Relaxed structures from a DFT study of MoH adsorbed on Si-terminated Mo3Si(110)

They can include metastable forms and reference structures, such as a clean host or a free molecule. Learned potentials proposed many of the starting structures, and made any amorphous part.

A slab (HMo49Si24), relaxed in rev-vdW-DF2 with the first 32 atoms held:
74
Lattice="11.9807 0 0 -3.9936 11.2955 0 0 0 22.5" pbc="T T F"
Si 5.99 0 6
Si 9.984 1.412 6
Si 1.997 2.824 6
Si 5.99 4.236 6
Si -1.997 5.648 6
Si 1.997 7.06 6
Si 5.99 8.472 6
Si -1.997 9.884 6
Mo 0.499 0.706 6.865
Mo 3.494 0.706 6.865
Mo -0.499 3.53 6.865
Mo 8.486 3.53 6.865
Mo 4.493 6.354 6.865
Mo 7.488 6.354 6.865
Mo 0.499 9.178 6.865
Mo 3.494 9.178 6.865
Mo 7.987 0.706 7.729
Mo 5.99 2.118 7.729
Mo 3.994 3.53 7.729
Mo 1.997 4.942 7.729
Mo 0 6.354 7.729
Mo -1.997 7.766 7.729
Mo 7.987 9.178 7.729
Mo 5.99 10.589 7.729
Mo 1.498 2.118 8.594
Mo 10.483 2.118 8.594
Mo 6.489 4.942 8.594
Mo 9.485 4.942 8.594
Mo 2.496 7.766 8.594
Mo 5.491 7.766 8.594
Mo -1.498 10.589 8.594
Mo 1.498 10.589 8.594
Si 0.008 0.011 9.444
Si 3.99 1.4 9.429
Si 8.012 2.83 9.443
Si -0.01 4.229 9.429
Si 3.993 5.646 9.441
Si 7.999 7.051 9.438
Si -0.002 8.497 9.443
Si 3.981 9.892 9.438
Mo 6.561 0.796 10.315
Mo 5.452 3.439 10.316
Mo 1.426 6.287 10.316
Mo -1.437 6.451 10.315
Mo 6.511 9.208 10.256
Mo 9.482 0.619 10.379
Mo 2.551 3.607 10.356
Mo -2.577 9.146 10.38
Mo 5.985 6.334 11.149
Mo 3.976 7.754 11.149
Mo 2.024 0.747 11.153
Mo 0.031 2.158 11.154
Mo 10.002 3.555 11.166
Mo 7.99 4.938 11.154
Mo 1.992 9.18 11.153
Mo 0.018 10.615 11.165
Mo 4.472 2.062 12.099
Mo 7.575 2.162 12.113
Mo 0.453 4.905 12.098
Mo 3.563 5.039 12.09
Mo 8.41 7.693 12.074
Mo -0.487 7.863 12.112
Mo 4.45 10.495 12.075
Mo 7.503 10.61 12.142
Si 6.056 0.065 12.689
Si 5.964 4.161 12.688
Si -1.958 5.732 12.689
Si 1.935 7.011 12.688
Si 6.007 8.494 12.68
Si 10.02 1.397 12.79
Si 2.091 2.962 12.802
Si -2.021 9.912 12.793
Mo 0.67 0.93 13.487
H 7.619 10.776 14.038

A slab (HMo49Si24), relaxed in rev-vdW-DF2 with the first 32 atoms held:
74
Lattice="11.9807 0 0 -3.9936 11.2955 0 0 0 22.5" pbc="T T F"
Si 5.99 0 6
Si 9.984 1.412 6
Si 1.997 2.824 6
Si 5.99 4.236 6
Si -1.997 5.648 6
Si 1.997 7.06 6
Si 5.99 8.472 6
Si -1.997 9.884 6
Mo 0.499 0.706 6.865
Mo 3.494 0.706 6.865
Mo -0.499 3.53 6.865
Mo 8.486 3.53 6.865
Mo 4.493 6.354 6.865
Mo 7.488 6.354 6.865
Mo 0.499 9.178 6.865
Mo 3.494 9.178 6.865
Mo 7.987 0.706 7.729
Mo 5.99 2.118 7.729
Mo 3.994 3.53 7.729
Mo 1.997 4.942 7.729
Mo 0 6.354 7.729
Mo -1.997 7.766 7.729
Mo 7.987 9.178 7.729
Mo 5.99 10.589 7.729
Mo 1.498 2.118 8.594
Mo 10.483 2.118 8.594
Mo 6.489 4.942 8.594
Mo 9.485 4.942 8.594
Mo 2.496 7.766 8.594
Mo 5.491 7.766 8.594
Mo -1.498 10.589 8.594
Mo 1.498 10.589 8.594
Si -0.002 0.007 9.439
Si 3.992 1.411 9.443
Si 7.992 2.843 9.438
Si -0.015 4.227 9.442
Si 3.994 5.658 9.422
Si 7.99 7.052 9.446
Si 0.01 8.479 9.434
Si 3.995 9.865 9.439
Mo 9.429 0.622 10.306
Mo 6.553 0.784 10.311
Mo 2.55 3.621 10.322
Mo 1.427 6.263 10.317
Mo -1.476 6.458 10.333
Mo -2.533 9.116 10.285
Mo 5.433 3.465 10.356
Mo 6.573 9.214 10.371
Mo 5.971 6.353 11.116
Mo 3.959 7.748 11.147
Mo 2.002 0.715 11.153
Mo 0.006 2.123 11.16
Mo 9.973 3.518 11.159
Mo 7.979 4.928 11.168
Mo 1.987 9.18 11.15
Mo 0.004 10.593 11.158
Mo 4.426 2.014 12.093
Mo 7.536 2.162 12.093
Mo 0.457 4.885 12.115
Mo 3.544 5.01 12.122
Mo -0.457 7.845 12.095
Mo 4.45 10.524 12.093
Mo 7.563 10.667 12.071
Mo 8.385 7.619 12.222
Si 6.042 0.059 12.688
Si 9.944 1.337 12.685
Si 2.047 2.893 12.695
Si -1.917 5.686 12.699
Si 1.945 6.998 12.692
Si -2.052 9.811 12.688
Si 5.933 4.094 12.792
Si 5.929 8.555 12.813
Mo 6.769 6.349 13.556
H 8.25 7.39 14.078

A slab (HMo49Si24), relaxed in rev-vdW-DF2 with the first 32 atoms held:
74
Lattice="11.9807 0 0 -3.9936 11.2955 0 0 0 22.5" pbc="T T F"
Si 5.99 0 6
Si 9.984 1.412 6
Si 1.997 2.824 6
Si 5.99 4.236 6
Si -1.997 5.648 6
Si 1.997 7.06 6
Si 5.99 8.472 6
Si -1.997 9.884 6
Mo 0.499 0.706 6.865
Mo 3.494 0.706 6.865
Mo -0.499 3.53 6.865
Mo 8.486 3.53 6.865
Mo 4.493 6.354 6.865
Mo 7.488 6.354 6.865
Mo 0.499 9.178 6.865
Mo 3.494 9.178 6.865
Mo 7.987 0.706 7.729
Mo 5.99 2.118 7.729
Mo 3.994 3.53 7.729
Mo 1.997 4.942 7.729
Mo 0 6.354 7.729
Mo -1.997 7.766 7.729
Mo 7.987 9.178 7.729
Mo 5.99 10.589 7.729
Mo 1.498 2.118 8.594
Mo 10.483 2.118 8.594
Mo 6.489 4.942 8.594
Mo 9.485 4.942 8.594
Mo 2.496 7.766 8.594
Mo 5.491 7.766 8.594
Mo -1.498 10.589 8.594
Mo 1.498 10.589 8.594
Si 0.002 0.002 9.446
Si 4.004 1.399 9.441
Si 7.993 2.845 9.442
Si -0.015 4.238 9.444
Si 4.013 5.662 9.443
Si 7.987 7.052 9.424
Si 0.019 8.482 9.441
Si 3.989 9.882 9.425
Mo 9.418 0.63 10.327
Mo 6.555 0.797 10.315
Mo 2.52 3.556 10.252
Mo -1.422 6.448 10.316
Mo -2.545 9.086 10.322
Mo 5.425 3.48 10.372
Mo 1.484 6.267 10.355
Mo 6.548 9.256 10.354
Mo 6.044 6.378 11.119
Mo 3.995 7.806 11.108
Mo 1.989 0.687 11.158
Mo -0.015 2.106 11.159
Mo 9.993 3.53 11.164
Mo 8.017 4.964 11.155
Mo 2.006 9.199 11.153
Mo -0.003 10.59 11.159
Mo 4.429 2.063 12.086
Mo 7.512 2.225 12.113
Mo 0.496 4.887 12.095
Mo 3.551 5.029 12.061
Mo 8.457 7.698 12.108
Mo -0.405 7.823 12.121
Mo 4.437 10.533 12.107
Mo 7.537 10.659 12.119
Si 6.036 0.088 12.689
Si 9.918 1.351 12.697
Si 2.035 2.875 12.68
Si -1.916 5.718 12.691
Si -2.03 9.804 12.694
Si 5.961 4.278 12.816
Si 2.031 7.075 12.815
Si 6.015 8.511 12.761
Mo 4.569 6.524 13.523
H 2.93 7.25 14.244
